Relaxed crystal structures

Sr3CoNbN4 (P-42m), relaxed in r2SCAN:
{"group": "P-42m", "cell": {"a": 5.65, "c": 5.32}, "sites": [["Sr", "1a", 0, 0, 0], ["Sr", "2f", 0.5, 0, 0.5], ["Co", "1b", 0.5, 0.5, 0.5], ["Nb", "1d", 0.5, 0.5, 0], ["N", "4n", 0.3048, 0.3048, 0.231]]}

Sr3CoNbN4 (Pnna), relaxed in r2SCAN:
{"group": "Pnna", "cell": {"a": 6.071, "b": 10.153, "c": 9.674}, "sites": [["Sr", "4c", 0.25, 0, 0.5955], ["Sr", "8e", 0.1043, 0.353, 0.5842], ["Co", "4c", 0.25, 0, 0.2773], ["Nb", "4d", 0.155, 0.25, 0.25], ["N", "8e", 0.3524, 0.1583, 0.3827], ["N", "8e", -0.0094, 0.0987, 0.1673]]}

Sr3CoNbN4 (Pnna), relaxed in r2SCAN:
{"group": "Pnna", "cell": {"a": 6.465, "b": 9.646, "c": 9.892}, "sites": [["Sr", "4c", 0.25, 0, 0.6161], ["Sr", "8e", 0.1156, 0.3288, 0.5596], ["Nb", "4c", 0.25, 0, 0.2851], ["Co", "4d", 0.0051, 0.25, 0.25], ["N", "8e", 0.3667, 0.1343, 0.403], ["N", "8e", 0.0066, 0.0752, 0.1724]]}

Sr2NbN3 (C2/c), no spin, relaxed in r2SCAN:
{"group": "C2/c", "cell": {"a": 6.022, "b": 11.237, "c": 12.567, "beta": 87.47}, "sites": [["Sr", "8f", 0.2415, 0.2017, 0.1422], ["Sr", "8f", 0.2301, 0.8843, 0.0773], ["Nb", "8f", 0.2667, 1.0013, 0.3368], ["N", "8f", 0.3331, 0.162, 0.3749], ["N", "8f", 0.2097, 0.907, 0.4594], ["N", "4e", 0, 1.0019, 0.25], ["N", "4e", 0.5, 0.9125, 0.25]]}

Sr3CoNbN4 (C2/c), relaxed in r2SCAN:
{"group": "C2/c", "cell": {"a": 6.044, "b": 11.706, "c": 18.378, "beta": 97.22}, "sites": [["Sr", "8f", 0.8198, 0.2264, 0.3365], ["Sr", "8f", 0.8387, 0.8958, 0.3516], ["Sr", "8f", 0.4192, 0.1406, 0.475], ["Nb", "8f", 0.3013, 0.0298, 0.3109], ["Co", "8f", 0.1062, 0.9202, 0.4879], ["N", "8f", 0.4017, 0.1804, 0.3351], ["N", "8f", 0.2628, 0.9445, 0.3979], ["N", "8f", 0.9965, 0.1789, 0.4574], ["N", "4e", 0, 0.0298, 0.25], ["N", "4e", 0.5, 0.9384, 0.25]]}

Sr3CoNbN4 (P-1), relaxed in r2SCAN:
{"group": "P-1", "cell": {"a": 6.372, "b": 6.947, "c": 35.575, "alpha": 89.81, "beta": 90.66, "gamma": 123.16}, "sites": [["Sr", "2i", 0.9188, 0.4009, 0.2917], ["Sr", "2i", 0.4389, 0.4059, 0.2186], ["Sr", "2i", 0.6953, 0.7424, 0.3125], ["Sr", "2i", 0.1996, 0.7669, 0.1956], ["Sr", "2i", 0.0875, 0.6061, 0.0492], ["Sr", "2i", 0.5936, 0.609, 0.1211], ["Sr", "2i", 0.3187, 0.2381, 0.0254], ["Sr", "2i", 0.8282, 0.2403, 0.1451], ["Sr", "2i", 0.2336, 0.6375, 0.3878], ["Sr", "2i", 0.2514, 0.1228, 0.3799], ["Sr", "2i", 0.7437, 0.369, 0.4623], ["Sr", "2i", 0.7512, 0.8767, 0.4618], ["Nb", "2i", 0.3028, -0.0039, 0.2845], ["Nb", "2i", 0.806, -0.0025, 0.226], ["Nb", "2i", 0.7195, 0.0102, 0.0555], ["Nb", "2i", 0.2241, 0.0115, 0.1146], ["Co", "2i", 0.7245, 0.6094, 0.3895], ["Co", "2i", 0.7629, 0.1301, 0.3814], ["Co", "2i", 0.2487, 0.3752, 0.461], ["Co", "2i", 0.2459, 0.8746, 0.4609], ["N", "2i", 0.4789, 0.3226, 0.2908], ["N", "2i", 0.995, 0.3235, 0.2164], ["N", "2i", 0.1521, 0.8154, 0.3279], ["N", "2i", 0.6316, 0.8242, 0.1824], ["N", "2i", 0.0163, 0.89, 0.2484], ["N", "2i", 0.5451, 0.9272, 0.2633], ["N", "2i", 0.532, 0.6842, 0.0457], ["N", "2i", 0.0374, 0.686, 0.1246], ["N", "2i", 0.8843, 0.1849, 0.0121], ["N", "2i", 0.3961, 0.1882, 0.158], ["N", "2i", 0.992, 0.0938, 0.0927], ["N", "2i", 0.4905, 0.0929, 0.0775], ["N", "2i", 0.7446, 0.3688, 0.3864], ["N", "2i", 0.7365, 0.8662, 0.3843], ["N", "2i", 0.248, 0.6256, 0.4619], ["N", "2i", 0.2466, 0.1241, 0.4603]]}

Sr3CoNbN4 (P-1), relaxed in r2SCAN:
{"group": "P-1", "cell": {"a": 6.771, "b": 6.365, "c": 9.847, "alpha": 72.91, "beta": 112.48, "gamma": 113.28}, "sites": [["Sr", "2i", 0.3014, 0.5408, 0.0969], ["Sr", "2i", 0.6981, 0.0388, 0.3395], ["Sr", "2i", 0.2283, 0.5206, 0.4416], ["Nb", "2i", 0.1534, 0.029, 0.2797], ["Co", "2i", 0.8574, 0.0749, -0.0161], ["N", "2i", 0.4084, 0.2769, 0.3695], ["N", "2i", 0.0256, 0.8083, 0.425], ["N", "2i", -0.0684, 0.2041, 0.1451], ["N", "2i", 0.2835, -0.1484, 0.2117]]}

Sr3CuNbN4 (P-1), no spin, relaxed in r2SCAN:
{"group": "P-1", "cell": {"a": 7.023, "b": 6.798, "c": 8.795, "alpha": 75.92, "beta": 108.11, "gamma": 120.82}, "sites": [["Sr", "2i", 0.7955, 0.5418, 0.0726], ["Sr", "2i", 0.6573, 0.0671, 0.3367], ["Sr", "2i", 0.2148, 0.4672, 0.4528], ["Nb", "2i", 0.1811, 0.0803, 0.2617], ["Cu", "2i", 0.7757, 0.0265, 0.0341], ["N", "2i", 0.3961, 0.2294, 0.4426], ["N", "2i", 0.0418, 0.7511, 0.3405], ["N", "2i", -0.0165, 0.2412, 0.1851], ["N", "2i", 0.3846, 0.1906, 0.1078]]}

Sr3CoNbN4 (P21/c), relaxed in r2SCAN:
{"group": "P2_1/n", "cell": {"a": 6.34, "b": 9.829, "c": 9.924, "beta": 91.4}, "sites": [["Sr", "4e", 0.3122, 0.0095, 0.6029], ["Sr", "4e", 0.0553, 0.3556, 0.6104], ["Sr", "4e", 0.4233, 0.6537, 0.559], ["Co", "4e", 0.1548, -0.0121, 0.3066], ["Nb", "4e", 0.1133, 0.2497, 0.2711], ["N", "4e", 0.3348, 0.1517, 0.3766], ["N", "4e", 0.265, 0.834, 0.3909], ["N", "4e", 0.9523, 0.0896, 0.1924], ["N", "4e", 0.5534, 0.8813, 0.1338]]}

Sr3CoNbN4 (P212121), relaxed in r2SCAN:
{"group": "P2_12_12_1", "cell": {"a": 11.272, "b": 5.364, "c": 10.535}, "sites": [["Sr", "4a", 0.6103, 0.7334, 0.234], ["Sr", "4a", 0.8289, 0.7347, 0.5282], ["Sr", "4a", 0.1013, 0.2666, 0.4473], ["Nb", "4a", 0.8026, 0.1917, 0.3081], ["Co", "4a", 0.9823, 0.8042, 0.3174], ["N", "4a", 0.8438, 0.2564, 0.4879], ["N", "4a", 0.6302, 0.2334, 0.2844], ["N", "4a", 0.8184, 0.8319, 0.2942], ["N", "4a", 0.8681, 0.2906, 0.1298]]}

Sr3CoNbN4 (P-1), relaxed in r2SCAN:
{"group": "P-1", "cell": {"a": 6.398, "b": 6.975, "c": 35.139, "alpha": 90.34, "beta": 88.85, "gamma": 123.58}, "sites": [["Sr", "2i", 0.8538, 0.37, 0.3027], ["Sr", "2i", 0.391, 0.3881, 0.2211], ["Sr", "2i", 0.6341, 0.7299, 0.3116], ["Sr", "2i", 0.1564, 0.7536, 0.1984], ["Sr", "2i", 0.0778, 0.6037, 0.0497], ["Sr", "2i", 0.568, 0.6023, 0.1224], ["Sr", "2i", 0.3131, 0.2366, 0.0258], ["Sr", "2i", 0.7982, 0.2337, 0.1459], ["Sr", "2i", 0.2596, 0.6432, 0.3904], ["Sr", "2i", 0.2711, 0.142, 0.3802], ["Sr", "2i", 0.7488, 0.3703, 0.4606], ["Sr", "2i", 0.7588, 0.8755, 0.4608], ["Nb", "2i", 0.2383, 0.9743, 0.2885], ["Nb", "2i", 0.7576, 0.9901, 0.2278], ["Nb", "2i", 0.7083, 0.0071, 0.0561], ["Nb", "2i", 0.2005, 1.0051, 0.116], ["Co", "2i", 0.7964, 0.637, 0.3798], ["Co", "2i", 0.768, 0.1224, 0.3812], ["Co", "2i", 0.2537, 0.3766, 0.4617], ["Co", "2i", 0.2507, 0.8762, 0.4619], ["N", "2i", 0.4158, 0.2968, 0.2975], ["N", "2i", 0.9539, 0.313, 0.2168], ["N", "2i", 0.0742, 0.7857, 0.3331], ["N", "2i", 0.5923, 0.8136, 0.1842], ["N", "2i", 0.9657, 0.8878, 0.2518], ["N", "2i", 0.4835, 0.9134, 0.2652], ["N", "2i", 0.5212, 0.6817, 0.0461], ["N", "2i", 1.0099, 0.6793, 0.1261], ["N", "2i", 0.8828, 0.184, 0.0121], ["N", "2i", 0.3643, 0.1795, 0.1599], ["N", "2i", 0.9742, 0.0884, 0.0936], ["N", "2i", 0.4754, 0.0881, 0.0784], ["N", "2i", 0.7695, 0.3691, 0.382], ["N", "2i", 0.7559, 0.8694, 0.3829], ["N", "2i", 0.2529, 0.6268, 0.4631], ["N", "2i", 0.254, 0.1273, 0.4607]]}

Sr3CuNbN4 (Pnna), no spin, relaxed in r2SCAN:
{"group": "Pnna", "cell": {"a": 6.323, "b": 9.722, "c": 9.813}, "sites": [["Sr", "4c", 0.25, 0, 0.6133], ["Sr", "8e", 0.1239, 0.3335, 0.563], ["Nb", "4c", 0.25, 0, 0.2803], ["Cu", "4d", 0.0367, 0.25, 0.25], ["N", "8e", 0.3661, 0.1369, 0.3997], ["N", "8e", 0.004, 0.073, 0.1681]]}

SrCuN (P4/mmm), no spin, relaxed in r2SCAN:
{"group": "P4/mmm", "cell": {"a": 3.81, "c": 3.651}, "sites": [["Sr", "1d", 0.5, 0.5, 0.5], ["Cu", "1a", 0, 0, 0], ["N", "1b", 0, 0, 0.5]]}

Sr3CoNbN4 (P21/c), relaxed in r2SCAN:
{"group": "P2_1/c", "cell": {"a": 6.865, "b": 5.52, "c": 17.085, "beta": 101.06}, "sites": [["Sr", "4e", 0.0882, 0.2364, 0.1741], ["Sr", "4e", 0.1876, 0.7463, 0.5349], ["Sr", "4e", 0.2679, 0.2386, 0.3903], ["Co", "4e", 0.4412, 0.2413, 0.5721], ["Nb", "4e", 0.3589, 0.7019, 0.2656], ["N", "4e", 0.115, 0.745, 0.191], ["N", "4e", 0.1827, 0.2443, 0.0305], ["N", "4e", 0.2969, 0.7363, 0.8737], ["N", "4e", 0.4077, 0.1455, 0.7674]]}

Sr3CuNbN4 (P21/c), no spin, relaxed in r2SCAN:
{"group": "P2_1/c", "cell": {"a": 6.882, "b": 5.519, "c": 17.005, "beta": 99.97}, "sites": [["Sr", "4e", 0.0896, 0.2365, 0.1729], ["Sr", "4e", 0.1793, 0.7492, 0.5302], ["Sr", "4e", 0.2636, 0.2384, 0.388], ["Cu", "4e", 0.443, 0.2442, 0.5725], ["Nb", "4e", 0.3547, 0.7044, 0.2644], ["N", "4e", 0.1152, 0.7476, 0.1902], ["N", "4e", 0.1818, 0.2463, 0.0286], ["N", "4e", 0.2924, 0.7387, 0.8728], ["N", "4e", 0.4063, 0.1426, 0.7646]]}
